Relaxed structures: amorphous As27Ge21Si6Te46

A learned potential made each cell by melting and quenching, and set its density. DFT then relaxed only the atoms.

A cell of the glass (As22Ge17Si5Te37), relaxed in r2SCAN-D3:
81
Lattice="13.7082 0 0 0 13.7082 0 0 0 13.7082" pbc="T T T"
As 10.747 5.026 -0.001
Si 9.438 7.056 0.041
As 2.526 8.824 0.326
As 0.601 11.965 0.276
As 0.329 6.107 0.622
Te 7.135 6.153 0.672
As 0.181 8.489 1.153
Te 8.119 12.331 1.438
As 3.848 1.389 1.519
Te 10.441 8.786 1.61
Ge 6.282 8.41 1.838
As 4.424 12.665 1.765
As 13.641 3.385 2.002
As 12.139 5.352 2.052
Ge 2.138 11.901 2.242
Te 6.449 2.18 2.363
As 12.517 13.673 2.393
Te 3.736 5.48 2.527
Ge 8.218 9.87 2.455
Te 9.907 3.062 2.831
Si 0.81 8.078 3.392
Si 7.164 13.61 3.413
Ge 12.186 2.058 3.54
Ge 0.991 13.607 3.53
Te 11.747 11.511 3.624
Te 2.565 1.953 3.727
As 1.516 5.826 3.8
Ge 5.161 7.195 3.899
Te 2.27 10.026 4.118
As 5.023 12.909 4.181
Te 7.538 6.174 4.462
Ge 6.788 3.698 4.666
Te 12.475 7.841 4.865
Te 8.373 10.185 5.034
Te 5.602 10.445 4.973
Ge 8.868 2.601 5.138
Te 8.705 0.034 5.386
Si 0.335 13.398 5.79
As 12.914 11.327 5.979
Te 12.676 1.807 6.127
As 2.218 5.82 6.156
As 4.058 7.428 6.271
Te 5.099 3.464 6.557
Ge 0.384 7.323 6.852
Te 9.803 3.979 7.082
Te 2.471 13.097 7.084
Si 5.368 5.849 7.542
As 11.15 12.192 7.501
Te 1.156 9.52 8.098
Te 5.971 13.03 8.086
Te 7.444 7.06 8.201
Te 10.453 9.831 8.384
Te 12.646 6.299 8.746
Te 2.289 1.552 8.775
Ge 8.388 2.997 9.032
Te 12.762 13.276 9.247
As 9.006 0.625 9.323
Ge 12.684 8.868 9.361
Ge 4.693 0.952 9.591
Te 4.178 5.011 9.689
Te 4.652 9.508 9.689
Ge 5.98 3.064 9.954
Ge 6.532 11.546 10.334
As 11.148 1.323 10.427
As 2.796 11.282 10.394
Te 9.792 4.479 10.586
Ge 7.594 6.234 10.836
As 7.894 0.277 11.528
Te 9.217 8.267 11.568
Te 4.52 12.938 11.682
Te 0.081 3.683 11.763
Ge 5.321 7.777 11.799
Te 12.798 9.757 11.771
As 12.606 5.949 12.331
Te 2.827 6.868 12.318
Te 6.831 2.637 12.404
Ge 1.599 10.362 12.364
Te 10.257 0.197 12.642
Te 1.441 0.608 13.245
Te 5.571 9.858 13.504
As 12.922 2.082 13.689

A cell of the glass (As22Ge17Si5Te37), relaxed in r2SCAN-D3:
81
Lattice="13.7082 0 0 0 13.7082 0 0 0 13.7082" pbc="T T T"
As 10.567 12.983 0.088
As 13.309 9.734 0.187
As 12.942 12.211 0.158
Te 9.727 5.509 0.751
As 10.222 9.38 0.754
Te 6.302 8.372 1.018
As 3.677 1.161 1.194
Ge 0.533 6.265 1.235
Te 11.229 1.479 1.29
Te 0.465 3.691 1.473
Te 3.001 7.096 1.501
Ge 5.198 12.944 1.663
Ge 8.686 7.688 1.766
As 8.423 3.541 1.933
Te 5.995 4.604 1.958
Te 9.318 11.571 2.004
Ge 2.194 9.662 2.167
Te 13.6 12.087 2.699
Ge 5.113 2.301 2.837
As 12.845 7.634 2.852
As 6.93 0.576 2.958
Ge 4.275 11.13 3.146
Ge 11.274 12.196 3.945
As 1.243 8.224 4.017
Te 8.631 7.868 4.346
Te 3.224 13.274 4.442
Te 12.314 5.594 4.463
Te 9.006 3.603 4.612
Te 6.466 10.648 4.565
As 10.955 0.967 4.707
Te 13.604 0.972 4.898
Ge 4.242 3.042 5.07
Si 9.922 5.893 5.206
Ge 6.818 13.164 5.21
Te 2.073 4.493 5.395
Ge 0.057 9.34 5.896
Te 11.376 10.489 5.909
Te 5.864 4.867 6.04
Te 4.064 7.897 6.401
As 4.731 12.967 6.548
Ge 0.697 2.654 6.761
As 8.68 12.78 6.931
As 10.19 1.029 7.064
Ge 4.523 1.624 7.051
Te 1.553 11.1 7.095
Ge 3.746 5.541 7.636
Te 13.595 7.245 7.582
As 7.385 7.592 7.648
Te 9.673 6.244 7.749
Te 6.739 2.56 8.011
Si 2.885 9.252 8.122
Te 12.512 3.729 8.193
As 12.082 13.502 8.191
Te 2.346 1.548 8.568
Te 8.089 9.85 8.836
Te 7.073 13.497 8.929
As 10.713 9.532 8.954
As 6.023 6.444 9.441
As 1.547 7.859 9.491
Te 4.627 10.309 9.647
Si 12.122 1.69 9.689
Te 10.907 12.011 10.023
Ge 1.686 3.687 10.362
As 0.416 9.87 10.359
Te 9.933 2.42 10.658
As 4.954 8.066 10.969
As 10.525 8.238 11.069
Ge 8.591 0.152 11.414
Te 7.579 5.796 11.452
Te 4.211 13.55 11.482
Te 0.208 1.651 11.557
Si 12.723 8.66 11.857
Te 3.784 3.948 11.989
Ge 7.097 8.263 12.229
As 9.102 9.829 12.304
Te 13.484 6.317 12.413
Te 1.858 10.176 12.567
Si 4.807 1.845 12.899
Te 7.312 2.14 12.904
Te 5.914 11.938 12.986
Ge 12.318 3.326 13.196

A cell of the glass (As22Ge17Si5Te38), relaxed in r2SCAN-D3:
82
Lattice="13.7753 0 0 0 13.7753 0 0 0 13.7753" pbc="T T T"
Te 11.299 8.117 0.137
Ge 8.685 8.104 0.213
As 9.265 3.996 0.349
As 11.569 10.684 0.311
Te 10.678 0.555 0.521
Ge 1.484 4.263 0.457
Si 2.091 8.848 0.504
As 4.547 10.893 0.479
As 4.46 8.384 0.566
As 2.244 11.063 1.356
Te 3.902 4.897 1.718
Te 0.545 7.345 1.907
Te 3.885 0.903 2.124
Ge 10.094 10.912 2.279
As 9.162 13.269 2.414
Te 7.993 3.332 2.549
Te 8.018 9.24 2.526
Te 0.123 13.607 2.565
Ge 7.723 6.25 3.246
Ge 2.66 6.593 3.207
Te 10.443 6.252 3.647
As 2.206 10.419 3.756
Te 5.598 12.871 3.77
Si 2.259 0.221 3.873
As 10.218 3.548 3.954
Te 0.268 3.367 4.102
Te 4.068 8.599 4.133
As 10.397 0.552 4.273
Te 11.696 10.357 4.294
Ge 12.333 12.86 4.493
As 3.374 12.196 5.035
Ge 1.964 5.096 5.085
Te 4.081 3.437 5.42
Te 7.559 11.5 5.506
As 1.716 1.803 5.625
Te 7.188 5.669 5.837
Si 8.929 3.83 5.979
Ge 8.98 13.524 6.1
Te 13.256 7.548 6.2
Ge 10.862 6.696 6.29
Te 7.515 1.845 6.636
Te 13.765 13.406 6.6
Te 9.206 8.609 6.948
As 12.303 3.27 7.366
Te 5.422 9.414 7.355
Ge 11.41 10.108 7.564
As 10.322 4.721 7.666
Te 1.821 5.819 7.689
Ge 3.682 3.901 8.02
Te 9.962 12.376 8.293
Te 1.747 10.851 8.696
As 3.402 8.832 8.936
Ge 12.401 13.487 8.976
As 0.012 4.341 9.109
As 11.354 1.968 9.199
As 2.572 2.074 9.245
As 6.674 10.799 9.245
Te 5.817 4.713 9.258
Te 4.512 0.336 9.35
Te 12.454 6.572 9.673
Ge 8.188 8.852 10.026
Te 10.912 9.524 10.305
Te 8.482 1.686 10.452
Ge 4.856 9.873 10.642
Te 9.123 5.822 11.101
Ge 6.006 1.475 11.175
Si 1.706 11.209 11.182
Te 0.207 13.296 11.247
Si 2.961 3.204 11.326
Te 12.419 2.837 11.469
As 5.252 3.738 11.621
Te 1.846 5.406 11.684
As 11.611 5.384 11.903
Te 5.167 7.62 11.959
Te 0.921 8.958 12.046
As 3.924 11.717 11.98
Ge 10.232 11.563 12.054
Te 7.932 10.223 12.551
Ge 8.669 1.774 13.065
Te 2.221 1.667 13.181
As 7.724 5.818 13.298
Te 6.474 0.436 13.568

A cell of the glass (As22Ge17Si5Te37), relaxed in r2SCAN-D3:
81
Lattice="13.7082 0 0 0 13.7082 0 0 0 13.7082" pbc="T T T"
Te 2.997 5.853 0.043
Te 11.154 0.445 0.068
Si 8.991 5.244 0.121
Te 9.032 7.772 0.116
Te 0.97 2.589 0.647
Ge 1.268 13.684 0.702
Te 6.573 4.913 1.073
As 12.575 5.969 1.109
As 5.132 2.613 1.324
As 10.71 4.37 1.565
Te 2.173 9.284 1.573
Te 11.788 10.118 1.568
Te 3.686 13.183 1.634
Te 7.87 11.732 2.278
Ge 2.492 5.443 2.632
Si 11.853 7.743 2.577
As 0.027 12.518 2.562
Te 6.146 8.342 2.701
Si 2.187 11.509 2.816
As 0.084 5.198 3.179
Ge 9.694 10.145 3.214
Te 3.75 3.245 3.432
Si 3.819 8.878 3.44
As 9.643 7.629 3.468
As 0.011 7.53 4.085
Te 7.798 4.657 4.225
As 7.069 2.203 4.277
Te 13.28 1.032 4.397
As 3.145 6.846 4.529
Te 9.452 1.326 4.697
Te 5.077 12.681 4.826
As 3.245 10.776 4.858
Ge 5.493 6.116 5.019
As 12.731 10.818 5.104
As 10.251 11.146 5.396
Ge 10.371 7.334 5.833
Te 12.505 3.184 6.289
As 12.803 7.035 6.296
Ge 12.954 12.973 6.32
Te 6.403 8.188 6.374
Te 9.193 5.166 6.74
Te 4.601 4.183 6.809
Te 7.099 11.874 6.777
Ge 8.94 0.196 6.969
As 12.693 9.409 7.111
As 10.173 9.418 7.19
Ge 2.248 5.692 7.351
Te 2.895 9.28 7.767
Te 1.325 12.985 7.81
As 11.031 12.907 7.944
Te 0.863 3.405 8.017
Te 7.853 1.953 8.584
Ge 5.942 7.282 8.8
Ge 0.743 10.519 8.933
As 5.485 4.893 9.17
Te 11.654 1.092 9.625
Te 4.791 12.913 9.631
Te 8.478 11.432 9.769
As 3.956 8.316 9.919
Te 3.072 5.697 10.059
As 10.786 4.629 10.211
Te 10.875 7.312 10.191
Ge 5.998 10.334 10.239
Ge 7.233 13.694 10.172
Te 0.061 7.585 10.386
Te 7.711 7.653 10.596
Te 11.671 10.775 11.186
Te 3.932 2.528 11.327
Ge 12.41 13.284 11.621
Te 12.9 3.835 11.66
Te 1.953 10.854 11.715
As 9.043 3.871 11.857
As 1.219 13.332 11.957
Ge 4.407 0.028 12.265
As 13.544 9.343 12.357
Te 7.244 0.469 12.78
Te 5.804 10.544 12.927
Ge 10.978 3.011 13.188
Ge 8.281 11.611 13.273
Ge 6.228 7.858 13.549
Si 3.312 3.334 13.59

A cell of the glass (As22Ge17Si5Te38), relaxed in r2SCAN-D3:
82
Lattice="13.7753 0 0 0 13.7753 0 0 0 13.7753" pbc="T T T"
As 9.583 6.332 0.143
Ge 10.822 13.176 0.332
Te 2.145 12.15 0.437
Te 2.7 8.475 0.832
As 7.263 0.601 1.018
Te 6.135 5.774 1.026
Ge 4.463 10.663 0.974
Te 11.524 7.775 1.113
Ge 6.624 8.488 1.308
As 12.871 3.423 1.438
As 1.477 2.776 1.585
As 5.011 1.407 1.813
Ge 3.815 6.439 2.081
Te 7.655 12.093 2.256
Te 11.802 11.758 2.402
Ge 2.009 12.782 2.88
Te 1.952 4.875 3.118
Te 0.52 8.447 3.194
Te 0.489 1.071 3.327
Ge 10.384 7.428 3.384
Te 8.246 8.973 3.433
Te 9.485 5.01 3.587
Te 5.89 3.04 3.67
Si 9.781 12.484 3.727
Te 4.488 13.427 3.763
Ge 4.243 9.94 3.897
Te 10.308 1.111 4.207
Te 4.28 7.29 4.543
Te 1.488 10.703 4.546
Ge 3.849 1.998 5.134
Te 12.163 8.144 5.165
Ge 6.72 8.184 5.762
As 9.53 11.223 5.777
As 8.328 1.399 5.932
Te 12.877 4.962 6.037
Te 5.64 10.675 6.03
Ge 10.248 4.969 6.085
As 11.87 11.776 6.615
Te 13.145 2.229 6.652
As 6.974 4.324 7.114
Ge 8.838 13.116 7.229
Si 9.142 3.225 7.326
Te 1.806 8.325 7.279
Te 1.578 12.574 7.307
Te 5.096 1.016 7.376
Te 9.522 7.219 7.37
Te 3.212 4.391 7.663
As 12.21 9.928 8.342
As 10.973 13.309 8.419
As 5.39 3.232 8.705
Ge 7.528 6.037 8.719
Ge 3.372 6.777 8.725
Te 5.741 7.964 8.801
As 2.282 10.409 8.786
As 7.089 12.451 8.876
As 1.88 0.809 9.036
Si 12.59 2.614 9.064
Te 8.434 10.216 9.395
As 10.245 3.015 9.499
Si 10.702 11.278 9.61
As 13.538 4.696 9.706
As 0.12 11.026 9.777
As 11.14 5.331 10.028
As 13.443 0.674 10.19
Te 3.247 12.99 10.641
Te 8.168 0.23 10.726
Te 7.529 4.951 11.103
Te 2.519 7.175 11.203
Te 13.324 9.323 11.732
Si 0.481 3.878 11.815
Te 2.961 4.607 12.015
Te 4.373 1.231 12.118
Ge 6.032 6.965 12.13
Te 5.61 10.976 12.183
Te 11.188 11.086 12.21
As 0.539 1.561 12.274
Ge 11.044 4.957 12.456
Ge 6.421 13.418 12.63
Te 8.263 8.437 12.907
Te 10.04 2.617 12.966
As 13.259 5.165 13.505
Ge 12.298 1.499 13.74

A cell of the glass (As22Ge17Si5Te37), relaxed in r2SCAN-D3:
81
Lattice="13.7082 0 0 0 13.7082 0 0 0 13.7082" pbc="T T T"
Si 11.203 11.904 0.08
As 10.099 0.286 0.282
As 4.828 9.015 0.555
As 2.839 4.064 0.666
Te 8.333 7.947 0.879
Ge 4.227 13.073 1.009
Ge 5.177 3.259 1.132
Te 2.12 1.023 1.354
As 2.591 6.424 1.471
Ge 0.778 12.542 1.598
Te 9.792 3.924 1.745
Te 1.938 10.202 1.819
As 8.161 0.303 1.857
As 7.57 11.655 1.937
Te 11.537 10.121 1.988
As 4.846 7.088 2.171
As 11.476 0.615 2.311
As 12.201 2.998 2.347
Te 12.904 6.281 2.763
Ge 4.763 0.439 3.354
Ge 9.32 10.845 3.467
Te 5.944 2.853 3.582
Si 1.578 6.033 3.6
As 9.559 0.827 3.869
Te 13.337 12.653 3.933
As 4.303 8.579 4.131
Te 6.133 11.894 4.122
Te 2.045 3.714 4.503
Te 8.459 8.638 4.592
Te 8.758 4.941 4.83
As 11.373 6.675 4.862
As 1.975 7.993 4.89
Te 2.009 11.646 5.122
As 10.022 12.503 5.13
Te 3.247 0.36 5.551
Te 12.519 9.096 5.714
Te 12.626 1.83 6.125
Te 5.417 7.201 6.082
Ge 7.834 12.42 6.46
Ge 10.14 8.88 6.658
Ge 2.952 6.797 6.812
Ge 2.672 4.361 6.95
As 10.855 3.56 7.038
As 12.231 5.668 6.951
Te 5.104 3.402 7.231
Te 8.17 1.176 7.46
Te 8.356 5.406 7.547
Te 5.483 11.427 7.547
As 0.407 1.043 8.116
As 10.417 6.913 8.157
Te 9.426 10.841 8.255
Ge 7.002 9.586 8.744
Ge 1.304 3.27 8.776
Ge 2.937 10.058 8.848
Te 2.285 7.473 9.152
Ge 11.421 3.154 9.49
Te 0.37 10.854 9.583
Ge 5.278 2.875 9.786
Te 6.979 0.898 9.911
Te 12.364 0.766 9.98
Te 13.39 4.789 10.125
Te 6.416 6.948 10.382
Te 2.811 2.462 10.869
Te 9.454 3.733 11.108
Si 3.963 10.256 11.08
Te 6.547 10.704 11.327
Ge 5.469 4.782 11.471
Te 10.38 10.453 11.883
Te 3.105 12.477 11.913
As 3.017 4.871 12.039
Si 0.883 11.257 11.995
As 3.318 8.373 12.448
Ge 6.585 8.351 12.64
Te 11.93 6.927 12.662
Ge 10.895 4.52 13.138
As 1.103 9.233 13.235
As 13.271 12.856 13.194
Te 5.628 1.212 13.318
Te 13.041 3.108 13.529
Te 6.832 4.849 13.655
Si 10.506 8.71 13.679
